Relaxed structures from a DFT study of H2S adsorbed on fluorinated anatase TiO2(001), with 4.7 terminal F per nm²

They can include metastable forms and reference structures, such as a clean host or a free molecule. Learned potentials proposed many of the starting structures, and made any amorphous part.

A slab (F12H2O66STi36), relaxed in r2SCAN+rVV10 with the first 57 atoms held:
117
Lattice="11.3252 0 0 0 11.3252 0 0 0 27" pbc="T T F"
F 3.768 4.335 5.008
F 7.544 4.325 5
F 11.319 4.337 5.009
F 3.769 6.906 5.009
F 7.546 6.896 5.016
F 11.319 6.907 5.008
O 3.77 1.609 5.82
O 7.545 1.607 5.821
O 11.318 1.609 5.819
O 3.769 9.633 5.819
O 7.543 9.63 5.817
O 11.322 9.633 5.818
Ti 3.769 3.296 6.407
Ti 7.545 3.295 6.405
Ti 11.319 3.296 6.407
Ti 3.769 7.946 6.407
Ti 7.545 7.944 6.408
Ti 11.32 7.946 6.406
Ti 3.769 11.283 6.59
Ti 7.544 11.28 6.59
Ti 11.319 11.283 6.589
O 1.882 3.5 6.858
O 5.658 3.503 6.857
O 9.432 3.503 6.857
O 1.882 7.74 6.858
O 5.657 7.74 6.858
O 9.433 7.743 6.859
O 1.882 11.284 6.949
O 5.657 11.283 6.949
O 9.432 11.28 6.949
O 3.77 3.715 8.383
O 7.545 3.715 8.383
O 11.32 3.714 8.383
O 3.77 7.529 8.384
O 7.545 7.529 8.384
O 11.32 7.528 8.384
O 3.769 11.283 8.504
O 7.545 11.282 8.504
O 11.319 11.285 8.504
Ti 1.884 3.74 8.813
Ti 5.659 3.74 8.813
Ti 9.433 3.74 8.813
Ti 1.882 7.504 8.814
Ti 5.657 7.505 8.814
Ti 9.433 7.505 8.814
Ti 1.882 11.285 8.899
Ti 5.657 11.286 8.899
Ti 9.432 11.286 8.899
O 1.883 5.622 9.229
O 5.657 5.622 9.229
O 9.433 5.622 9.229
O 1.882 1.847 9.27
O 5.657 1.847 9.27
O 9.431 1.847 9.27
O 1.881 9.396 9.271
O 5.657 9.396 9.271
O 9.433 9.396 9.272
O 1.886 3.738 10.811
O 5.655 3.742 10.801
O 9.434 3.739 10.809
O 1.884 7.508 10.846
O 5.656 7.5 10.848
O 9.433 7.507 10.846
O 1.933 11.286 10.85
O 5.655 11.289 10.86
O 9.383 11.288 10.851
Ti 1.887 1.872 11.195
Ti 5.656 1.867 11.195
Ti 9.431 1.872 11.194
Ti 1.854 5.631 11.279
Ti 5.655 5.617 11.269
Ti 9.467 5.63 11.277
Ti 1.907 9.378 11.272
Ti 5.656 9.365 11.273
Ti 9.407 9.377 11.271
O 11.321 1.809 11.575
O 3.774 1.884 11.593
O 7.541 1.892 11.59
O 11.321 9.498 11.649
O 3.769 5.587 11.698
O 7.547 5.586 11.697
O 11.323 5.565 11.652
O 3.783 9.423 11.714
O 7.528 9.429 11.7
O 9.429 1.828 13.149
O 1.886 1.815 13.151
O 5.658 1.87 13.155
O 5.657 5.391 13.219
O 1.88 5.465 13.237
O 9.441 5.469 13.234
O 9.407 9.503 13.238
O 1.9 9.511 13.257
O 5.663 9.514 13.274
Ti 11.321 1.771 13.471
Ti 3.769 1.854 13.497
Ti 7.546 1.869 13.491
F 0.016 7.599 13.594
Ti 11.322 9.569 13.588
Ti 3.763 5.201 13.66
Ti 7.554 5.213 13.651
Ti 11.323 5.315 13.748
Ti 3.779 9.802 13.706
Ti 7.533 9.812 13.692
O 11.312 0.021 14.074
O 11.323 3.545 14.053
O 3.789 0.174 14.235
O 7.536 0.18 14.217
O 3.746 3.511 14.259
O 7.57 3.525 14.258
F 3.794 6.272 15.044
F 7.529 6.32 15.011
F 3.739 8.862 15.183
F 7.645 8.918 15.213
F 11.304 5.838 15.459
H 11.157 7.719 16.053
H 9.68 8.995 16.055
S 11.024 9.061 16.179

A slab (F12H2O66STi36), relaxed in r2SCAN+rVV10 with the first 57 atoms held:
117
Lattice="11.3252 0 0 0 11.3252 0 0 0 27" pbc="T T F"
F 3.768 4.335 5.008
F 7.544 4.325 5
F 11.319 4.337 5.009
F 3.769 6.906 5.009
F 7.546 6.896 5.016
F 11.319 6.907 5.008
O 3.77 1.609 5.82
O 7.545 1.607 5.821
O 11.318 1.609 5.819
O 3.769 9.633 5.819
O 7.543 9.63 5.817
O 11.322 9.633 5.818
Ti 3.769 3.296 6.407
Ti 7.545 3.295 6.405
Ti 11.319 3.296 6.407
Ti 3.769 7.946 6.407
Ti 7.545 7.944 6.408
Ti 11.32 7.946 6.406
Ti 3.769 11.283 6.59
Ti 7.544 11.28 6.59
Ti 11.319 11.283 6.589
O 1.882 3.5 6.858
O 5.658 3.503 6.857
O 9.432 3.503 6.857
O 1.882 7.74 6.858
O 5.657 7.74 6.858
O 9.433 7.743 6.859
O 1.882 11.284 6.949
O 5.657 11.283 6.949
O 9.432 11.28 6.949
O 3.77 3.715 8.383
O 7.545 3.715 8.383
O 11.32 3.714 8.383
O 3.77 7.529 8.384
O 7.545 7.529 8.384
O 11.32 7.528 8.384
O 3.769 11.283 8.504
O 7.545 11.282 8.504
O 11.319 11.285 8.504
Ti 1.884 3.74 8.813
Ti 5.659 3.74 8.813
Ti 9.433 3.74 8.813
Ti 1.882 7.504 8.814
Ti 5.657 7.505 8.814
Ti 9.433 7.505 8.814
Ti 1.882 11.285 8.899
Ti 5.657 11.286 8.899
Ti 9.432 11.286 8.899
O 1.883 5.622 9.229
O 5.657 5.622 9.229
O 9.433 5.622 9.229
O 1.882 1.847 9.27
O 5.657 1.847 9.27
O 9.431 1.847 9.27
O 1.881 9.396 9.271
O 5.657 9.396 9.271
O 9.433 9.396 9.272
O 1.882 3.735 10.807
O 5.61 3.744 10.795
O 9.481 3.744 10.793
O 1.882 7.506 10.848
O 5.616 7.494 10.834
O 9.473 7.493 10.835
O 1.882 11.291 10.852
O 5.704 11.291 10.874
O 9.386 11.291 10.876
Ti 1.881 1.865 11.2
Ti 5.692 1.863 11.21
Ti 9.399 1.863 11.209
Ti 1.883 5.634 11.243
Ti 5.595 5.621 11.233
Ti 9.494 5.62 11.233
Ti 1.881 9.386 11.289
Ti 5.683 9.362 11.296
Ti 9.407 9.36 11.296
O 3.778 1.841 11.6
O 11.312 1.841 11.6
O 7.545 1.991 11.606
O 7.545 5.567 11.612
O 0.019 5.573 11.668
O 3.745 5.57 11.666
O 7.545 9.319 11.674
O 3.769 9.436 11.709
O 11.319 9.435 11.711
O 1.882 1.864 13.162
O 5.672 1.962 13.179
O 9.42 1.977 13.175
O 1.884 5.482 13.225
O 5.623 5.516 13.187
O 9.465 5.507 13.187
O 1.881 9.619 13.245
O 9.435 9.446 13.269
O 5.654 9.458 13.263
Ti 3.776 1.869 13.489
Ti 11.312 1.873 13.492
Ti 7.545 5.466 13.482
Ti 7.546 2.005 13.58
Ti 0.008 5.229 13.673
Ti 3.757 5.226 13.673
Ti 7.545 9.707 13.747
Ti 3.78 9.819 13.68
Ti 11.307 9.819 13.683
O 7.556 0.12 13.76
O 3.834 0.201 14.231
O 11.251 0.202 14.224
O 7.535 3.787 14.151
F 7.547 7.168 14.172
O 0.017 3.549 14.253
O 3.757 3.545 14.253
F 3.785 6.23 15.105
F 11.306 6.242 15.097
F 0.05 8.842 15.131
F 3.721 8.833 15.123
F 7.505 9.458 15.51
S 7.716 1.677 16.241
H 7.119 0.476 16.376
H 6.635 2.379 16.62
